Relaxed structures: P4/nmm WO3(001) on Fd-3m MgSc2S4(100)

2 cells of WO3(001) on 1 of MgSc2S4(100), with [110] along [011]; the film is strained by +0.3% and +0.3% in the plane and +0.4% along its normal. The learned potential PET-MAD placed the film on the substrate, for up to three pairs of terminations. DFT then relaxed up to 6 Å on each side of the interface, with the rest of the substrate held and the rest of the film rigid, and the same atoms of each slab alone.

The strained slab of P4/nmm WO3(001) alone (72 O and 24 W atoms), relaxed in r2SCAN+rVV10:
96
Lattice="7.5195 0 0 0 7.5195 0 0 0 38.4" pbc="T T F"
O 0.081 1.796 7.275
O 3.866 5.537 7.273
W 0.029 1.83 8.959
W 3.908 5.502 8.957
O 5.673 1.791 9.213
O 3.853 3.618 9.226
O 0.079 3.714 9.229
O 5.779 5.541 9.224
O 1.985 1.788 9.273
O 1.948 5.544 9.257
O 0.084 7.403 9.26
O 3.848 7.448 9.261
W 3.799 1.748 9.654
W 0.141 5.584 9.653
O 0.072 1.789 11.268
O 3.842 5.541 11.266
O 3.84 1.773 11.377
O 0.118 5.56 11.376
W 0.169 1.778 13.005
W 3.93 5.538 13.004
O 1.956 1.768 13.272
O 5.717 1.8 13.325
O 0.062 3.664 13.303
O 3.79 3.668 13.3
O 5.716 5.528 13.272
O 1.957 5.56 13.325
O 0.03 7.428 13.3
O 3.822 7.423 13.303
W 3.941 1.78 13.592
W 0.181 5.54 13.592
O 0.079 1.781 15.216
O 3.839 5.541 15.216
O 3.831 1.777 15.32
O 0.071 5.537 15.32
W 0.179 1.782 16.942
W 3.939 5.541 16.942
O 1.956 1.768 17.207
O 0.062 3.664 17.237
O 3.79 3.668 17.235
O 5.716 5.528 17.207
O 0.03 7.428 17.235
O 3.822 7.423 17.237
O 5.717 1.8 17.26
O 1.957 5.56 17.26
W 3.941 1.78 17.527
W 0.181 5.54 17.527
O 0.079 1.781 19.151
O 3.839 5.541 19.151
O 3.831 1.777 19.255
O 0.071 5.537 19.255
W 0.179 1.782 20.876
W 3.939 5.541 20.876
O 1.956 1.768 21.141
O 5.716 5.528 21.141
O 5.717 1.8 21.195
O 0.062 3.664 21.172
O 3.79 3.668 21.17
O 1.957 5.56 21.195
O 0.03 7.428 21.17
O 3.822 7.423 21.172
W 3.941 1.78 21.462
W 0.181 5.54 21.462
O 0.079 1.781 23.085
O 3.839 5.541 23.085
O 3.831 1.777 23.19
O 0.071 5.537 23.19
W 0.179 1.782 24.811
W 3.939 5.541 24.811
O 1.956 1.768 25.076
O 5.717 1.8 25.13
O 0.062 3.664 25.107
O 3.79 3.668 25.104
O 5.716 5.528 25.076
O 1.957 5.56 25.13
O 0.03 7.428 25.104
O 3.822 7.423 25.107
W 3.941 1.78 25.397
W 0.181 5.54 25.397
O 0.085 1.787 27.06
O 3.846 1.786 27.138
O 0.087 5.546 27.138
O 3.845 5.547 27.06
W 0.107 1.774 28.779
W 3.867 5.534 28.779
O 1.918 1.778 29.182
O 5.746 1.81 29.214
O 0.076 3.633 29.203
O 3.802 3.704 29.191
O 5.678 5.538 29.182
O 1.987 5.569 29.214
O 3.836 7.393 29.203
O 0.042 7.464 29.191
W 3.872 1.772 29.479
W 0.112 5.531 29.479
O 3.827 1.79 31.162
O 0.068 5.549 31.162
